Relaxed structures: Au(111) on MgCO3(10−14) (calcite structure)

The metal film is strained to fit the substrate, and the learned potential PET-MAD placed it. DFT then relaxed the substrate's upper half and the film's two nearest planes, with the rest of the film rigid.

The substrate's slab alone (16 C, 16 Mg and 48 O atoms), relaxed in r2SCAN+rVV10:
80
Lattice="-8.6267 0 0 -3.6661 -7.8089 0 0 0 30.5615" pbc="T T F"
O -8.747 -7.448 5.5
O -4.908 -6.702 5.5
O -2.6 -3.544 5.5
O -7.388 -2.798 5.5
O -9.466 -4.767 6.12
O -5.265 -4.589 6.12
O -3.32 -0.862 6.12
O -7.746 -0.684 6.12
C -7.691 -7.577 6.169
C -4.575 -5.692 6.169
C -10.171 -3.673 6.169
C -7.056 -1.788 6.169
Mg -10.407 -6.651 6.334
Mg -7.371 -4.64 6.333
Mg -4.261 -2.746 6.334
Mg -1.225 -0.736 6.333
O -7.278 -6.612 6.953
O -3.526 -5.728 6.952
O -9.758 -2.708 6.953
O -6.007 -1.824 6.952
O -9.821 -7.012 8.247
O -7.448 -3.957 8.247
O -3.675 -3.108 8.247
O -1.302 -0.053 8.247
Mg -6.711 -6.986 8.938
Mg -3.623 -5.058 8.938
Mg -9.191 -3.082 8.938
Mg -6.103 -1.153 8.938
C -9.468 -6.018 8.982
O -5.711 -5.144 8.958
O -10.156 -4.935 8.958
C -6.398 -4.06 8.981
C -3.321 -2.114 8.982
O -8.191 -1.239 8.958
O -4.01 -1.031 8.958
C -0.252 -0.156 8.981
O -3.564 -6.983 9.723
O -8.429 -6.115 9.723
O -6.044 -3.079 9.723
O -2.282 -2.211 9.723
O -6.099 -7.363 10.908
O -3.704 -4.344 10.908
O -8.58 -3.459 10.908
O -6.184 -0.439 10.908
Mg -11.57 -7.37 11.707
C -5.743 -6.389 11.659
O -10.607 -5.517 11.691
Mg -8.515 -5.389 11.707
O -6.429 -5.304 11.691
C -2.67 -4.436 11.659
Mg -5.423 -3.465 11.707
C -8.224 -2.484 11.659
O -4.46 -1.613 11.691
Mg -2.369 -1.484 11.707
O -8.909 -1.4 11.691
C -5.151 -0.531 11.659
O -8.471 -7.345 12.395
O -4.696 -6.499 12.395
O -2.325 -3.441 12.395
O -7.176 -2.595 12.395
O -11.01 -7.744 13.69
O -8.616 -4.723 13.69
O -4.863 -3.84 13.69
O -2.47 -0.818 13.69
Mg -7.884 -7.706 14.308
Mg -4.772 -5.814 14.308
Mg -10.364 -3.801 14.308
Mg -7.253 -1.909 14.308
C -10.598 -6.78 14.474
O -6.878 -5.864 14.523
O -2.678 -5.687 14.523
C -7.568 -4.76 14.474
C -4.452 -2.875 14.474
O -9.359 -1.959 14.523
O -5.158 -1.782 14.523
C -1.422 -0.855 14.474
O -4.756 -7.655 15.145
O -9.544 -6.908 15.144
O -7.236 -3.751 15.145
O -3.398 -3.004 15.144

The strained film alone (36 Au atoms), relaxed in r2SCAN+rVV10:
36
Lattice="-8.6267 0 0 -3.6661 -7.8089 0 0 0 30.5615" pbc="T T F"
Au -9.06 -6.429 17.538
Au -6.185 -6.429 17.538
Au -3.309 -6.429 17.538
Au -7.838 -3.826 17.538
Au -4.962 -3.826 17.538
Au -2.087 -3.826 17.538
Au -6.616 -1.223 17.538
Au -3.74 -1.223 17.538
Au -0.865 -1.223 17.538
Au -10.531 -7.364 19.858
Au -7.656 -7.364 19.858
Au -4.78 -7.364 19.858
Au -9.309 -4.761 19.858
Au -6.434 -4.761 19.858
Au -3.558 -4.761 19.858
Au -8.087 -2.158 19.858
Au -5.212 -2.158 19.858
Au -2.336 -2.158 19.858
Au -10.783 -5.697 22.157
Au -7.908 -5.697 22.157
Au -5.032 -5.697 22.157
Au -9.561 -3.094 22.157
Au -6.686 -3.094 22.157
Au -3.81 -3.094 22.157
Au -8.339 -0.491 22.157
Au -5.464 -0.491 22.157
Au -2.588 -0.491 22.157
Au -9.274 -6.564 24.524
Au -6.398 -6.564 24.524
Au -3.522 -6.564 24.524
Au -8.051 -3.961 24.524
Au -5.176 -3.961 24.524
Au -2.3 -3.961 24.524
Au -6.829 -1.358 24.524
Au -3.954 -1.358 24.524
Au -1.078 -1.358 24.524
